Relaxed point defects in Ba2AlTaO6 (Fm-3m)

Each is one defect in a periodic cell, named by the atoms that it adds and removes. Nearby atoms may have rearranged, and its site needn't be the most stable one. Unless it was free, the lattice is the bulk crystal's, which may come from another functional.

One interstitial Cu atom (Al6Ba12CuO36Ta6, charge +1), loosely relaxed in r2SCAN:
61
Lattice="7.9739 -3.987 3.987 7.9739 3.987 -3.987 3.987 7.9739 3.987" pbc="T T T"
O 7.991 3.964 -1.997
Ba 9.964 5.975 -1.995
Ba 9.993 1.963 -1.579
Ta 3.996 0.01 0.004
O 5.984 -0.002 0.004
Al 7.949 -0.028 0.036
O 13.989 -0.007 0.016
Al 15.931 0.02 0
O 1.942 0.052 -0.003
O 3.986 1.993 0.006
O 7.957 1.965 0.046
O 5.958 3.965 -0.037
Ta 7.973 3.988 0.002
O 9.988 4.005 0.039
Al 11.986 4.015 0.025
O 13.932 4.003 0.008
O 7.99 6.009 -0.042
O 11.962 5.979 -0.004
O 9.965 7.978 -0.003
Ta 11.952 7.962 -0.002
O 11.922 10.017 -0.01
O 9.959 -0.042 0.059
O 11.992 1.998 0.062
Ba 5.951 6.006 1.581
Ba 5.959 -1.998 2.012
O 3.97 -0.014 2.024
O 7.956 -0.013 1.981
O 11.973 -0.038 2.029
Ba 5.982 1.995 1.998
Ba 9.966 1.978 2.035
Ba 13.956 2.006 1.957
O 4.002 3.999 1.965
O 7.955 4.007 2.001
O 11.948 4.023 1.959
O 15.963 3.998 2.008
Ba 9.947 5.997 1.979
Ba 13.964 5.995 1.997
O 7.956 7.954 1.975
O 11.978 7.993 2.015
O 15.951 7.965 2.008
Ba 9.987 9.949 2.007
O 11.929 1.986 3.927
Ta 11.916 4.036 3.949
O 13.961 4.028 3.931
O 7.954 -2.015 3.993
Ta 7.973 -0.002 3.988
O 9.988 -0.02 3.982
Al 11.934 -0.033 3.963
O 7.99 2.012 3.983
O 6.03 3.936 3.992
Al 7.992 3.96 3.989
O 9.932 3.99 3.973
Al 15.97 4.013 3.953
O 8.025 5.928 4
O 15.977 5.939 3.998
Cu 5.997 5.982 3.989
O 11.928 6.02 3.978
Ta 15.99 7.922 4.024
Ba 9.986 1.997 5.963
O 11.957 3.994 5.966
Ba 13.942 5.964 5.98

One interstitial Cu atom (Al6Ba12CuO36Ta6, charge +3), loosely relaxed in r2SCAN:
61
Lattice="7.9739 -3.987 3.987 7.9739 3.987 -3.987 3.987 7.9739 3.987" pbc="T T T"
Ba 6.006 1.986 -1.986
O 7.984 3.949 -2.007
Ba 9.923 5.949 -2.006
Ba 9.985 1.949 -1.52
Al 7.965 -0.048 0.048
Al 15.887 0.038 -0.01
Ta 4.063 0.081 0.003
O 7.935 1.946 0.045
O 3.938 1.987 0.006
O 5.94 3.948 -0.041
Ta 7.961 3.975 -0.002
O 9.982 4.005 0.034
Al 11.991 3.973 0.03
O 13.925 3.982 0.001
O 7.986 6.005 -0.048
O 11.981 5.965 -0.013
Ta 11.859 7.871 -0.006
O 9.95 7.991 -0.013
O 12.103 10.005 -0.018
O 9.951 -0.064 0.064
O 11.996 1.975 0.06
Ba 5.935 6.004 1.515
Ba 13.939 1.996 1.947
Ba 5.952 -2.014 2.028
O 11.964 -0.054 2.029
O 3.964 -0.017 2.001
O 7.941 -0.023 1.983
Ba 5.998 2.004 2
Ba 9.955 1.971 2.033
O 3.983 3.983 1.98
O 7.938 4.004 2.002
O 11.93 4.019 1.955
O 15.953 3.986 2
Ba 9.919 5.963 1.982
Ba 13.956 5.982 2.006
O 7.952 7.948 1.994
O 11.958 7.976 1.986
O 15.937 7.958 2.007
O 11.898 1.99 3.923
Ta 11.903 4.045 3.94
O 13.944 4.028 3.921
Al 15.929 4.013 3.938
O 7.986 -2.048 3.984
Ta 7.959 -0.011 3.986
O 9.968 -0.017 3.98
Al 11.905 -0.008 3.955
O 7.937 2.025 3.984
Al 8.007 3.926 3.993
O 9.892 4.034 3.973
O 6.019 4.13 3.986
O 7.806 5.922 4
O 15.968 5.92 3.995
Cu 5.967 5.97 3.986
O 11.914 6.018 3.975
O 5.916 7.811 3.982
O 9.958 7.933 3.995
Ta 15.978 7.894 4.03
O 17.989 7.905 3.998
Ba 9.968 1.993 5.943
O 11.947 3.982 5.962
Ba 13.928 5.957 5.961

One interstitial Cu atom (Al6Ba12CuO36Ta6, charge -1), loosely relaxed in r2SCAN:
61
Lattice="7.9739 -3.987 3.987 7.9739 3.987 -3.987 3.987 7.9739 3.987" pbc="T T T"
O 8.09 4.086 -2.297
Ba 9.958 5.963 -2.057
Ba 9.871 2.039 -1.978
Cu 7.118 3.23 -0.908
O 10.217 3.934 -0.056
O 11.93 9.95 -0.066
O 5.987 0.03 0.017
Al 8.005 0.02 0.026
O 3.92 1.984 -0.029
O 11.999 1.988 -0.002
Al 12.059 4.002 -0.008
O 13.932 3.98 -0.016
O 11.997 5.947 -0.003
O 7.969 6.117 -0.002
O 9.927 7.919 -0.043
Ta 11.966 7.946 -0.04
O 8.113 1.829 0.134
O 5.693 4.075 0.086
Ta 8.487 4.386 0.497
Ba 9.726 9.744 1.764
Ba 6.011 2.042 1.892
O 4.013 0.001 2.001
O 7.974 -0.034 1.983
O 11.91 -0.035 1.969
Ba 9.987 1.936 2.026
Ba 13.996 1.883 2.025
O 3.907 3.964 1.978
O 11.988 3.981 1.973
O 15.924 3.951 1.995
Ba 5.92 5.964 1.988
Ba 13.949 5.971 1.975
O 7.932 7.929 1.952
O 11.975 8.007 1.995
O 15.925 7.97 1.958
O 7.916 3.956 2.227
Ba 10.154 6.155 2.189
O 7.956 -1.998 3.895
Al 15.895 3.994 3.937
O 15.897 5.915 3.913
O 5.97 7.949 3.89
O 17.928 7.926 3.926
Ta 7.946 -0.017 3.964
O 9.973 -0.014 3.976
Al 11.89 -0.035 3.979
O 7.969 1.999 4.015
O 11.874 1.991 3.984
O 5.982 3.989 4.001
O 9.939 4.013 4.009
Ta 11.946 3.958 3.963
O 13.958 3.956 3.972
O 7.966 5.952 4.027
O 11.999 6.006 4.022
Ta 7.933 7.95 4
O 13.951 7.917 3.969
Ta 15.928 7.995 3.962
Al 7.959 3.998 4.073
Ba 9.952 1.975 5.951
O 11.954 3.968 5.986
Ba 9.967 5.976 5.978
Ba 13.928 5.961 5.964
Al 11.939 3.961 7.889

One interstitial Cu atom (Al6Ba12CuO36Ta6, atomic moments summing to 0.9 μB), loosely relaxed in r2SCAN:
61
Lattice="7.9739 -3.987 3.987 7.9739 3.987 -3.987 3.987 7.9739 3.987" pbc="T T T"
O 8.118 4.121 -2.114
Ba 9.917 2.023 -1.973
Ba 9.995 6.002 -2.044
Cu 6.977 2.989 -1.069
O 9.94 7.898 -0.087
Ta 3.967 -0.017 0.033
O 5.997 0.019 -0.018
Al 7.983 0.022 0.009
Ta 11.943 0.024 -0.023
O 3.991 2.005 -0.025
O 11.977 1.997 -0.005
Al 4.002 3.975 0
O 10.149 3.999 0.013
Al 12.028 4.002 0.005
O 13.931 3.981 -0.012
O 12.005 5.968 0
O 7.953 6.11 -0.024
Ta 11.986 7.961 -0.022
O 11.935 9.978 -0.003
O 8.111 1.931 0.138
O 5.89 4.098 0.12
Ta 8.264 4.255 0.297
Ba 9.628 9.625 1.673
Ba 6.013 2.019 1.947
O 4.006 0.01 2.016
O 7.969 -0.02 1.973
O 11.962 -0.039 1.991
Ba 9.999 1.95 2.03
Ba 13.965 1.93 1.996
O 3.97 3.984 1.978
O 11.981 3.982 1.98
O 15.912 3.959 1.984
Ba 5.936 5.997 2.021
Ba 13.939 5.986 1.98
O 7.891 7.895 1.961
O 11.943 7.997 2.008
O 15.942 7.982 1.97
Ba 10.047 6.037 2.073
O 7.99 4.008 2.178
O 7.96 -2.007 3.935
Al 15.84 3.963 3.88
O 15.865 5.917 3.892
Ta 7.961 -0.007 3.969
O 9.981 -0.012 3.977
O 7.973 2.007 4
O 11.923 1.977 3.984
O 6 4.003 4.004
O 9.953 3.995 4.014
Ta 11.956 3.973 3.982
O 13.952 3.965 3.962
O 7.978 5.969 4.037
O 11.971 5.999 3.994
O 17.941 7.932 3.977
O 5.976 7.97 3.963
O 13.943 7.952 3.978
Al 7.98 4 4.053
Ba 9.963 1.98 5.956
O 11.964 3.977 6.001
Ba 9.981 5.98 5.976
Ba 13.927 5.969 5.974
Al 11.957 3.986 7.968

One interstitial Cu atom (Al6Ba12CuO36Ta6, charge +2, atomic moments summing to 0.9 μB), loosely relaxed in r2SCAN:
61
Lattice="7.9739 -3.987 3.987 7.9739 3.987 -3.987 3.987 7.9739 3.987" pbc="T T T"
Ba 6.023 1.991 -1.985
O 7.996 3.961 -1.999
Ba 9.948 5.96 -2.005
Ba 9.998 1.959 -1.52
Al 7.965 -0.035 0.043
Al 15.917 0.033 -0.004
Ta 4.043 0.056 0.006
O 3.968 1.994 0.005
O 5.955 3.957 -0.039
Ta 7.974 3.986 0.001
O 9.993 4.014 0.041
Al 11.997 4 0.031
O 13.936 4 0.009
O 7.997 6.013 -0.048
O 11.979 5.977 -0.002
Ta 11.905 7.916 -0.004
O 9.965 7.99 -0.007
O 12.033 10.012 -0.014
O 9.961 -0.054 0.068
O 7.95 1.959 0.051
O 12.005 1.992 0.067
Ba 5.95 6.012 1.523
Ba 5.958 -2.001 2.024
O 3.978 -0.005 2.017
O 7.953 -0.014 1.983
O 11.975 -0.047 2.031
Ba 6 2.012 2.007
Ba 9.969 1.979 2.033
Ba 13.953 2.006 1.956
O 3.996 3.99 1.972
O 7.952 4.01 2.002
O 11.946 4.032 1.958
O 15.967 3.998 2.005
Ba 9.924 5.981 1.986
Ba 13.974 6.001 2.003
O 7.967 7.963 1.985
O 11.968 7.983 2.004
O 15.953 7.967 2.012
O 11.917 1.992 3.922
Ta 11.917 4.044 3.946
O 13.96 4.038 3.922
Al 15.956 4.02 3.945
O 7.976 -2.026 3.992
Ta 7.973 -0.001 3.988
O 9.985 -0.015 3.98
Al 11.924 -0.016 3.957
O 7.971 2.024 3.984
Al 8.004 3.952 3.993
O 9.919 4.018 3.974
O 6.029 4.056 3.993
O 7.901 5.934 4.004
O 15.984 5.935 3.999
Cu 5.98 5.979 3.988
O 11.924 6.024 3.977
O 5.931 7.903 3.983
Ta 15.991 7.915 4.03
O 17.989 7.94 4.003
O 9.97 7.957 3.996
Ba 9.989 1.999 5.952
O 11.955 3.991 5.964
Ba 13.934 5.958 5.973
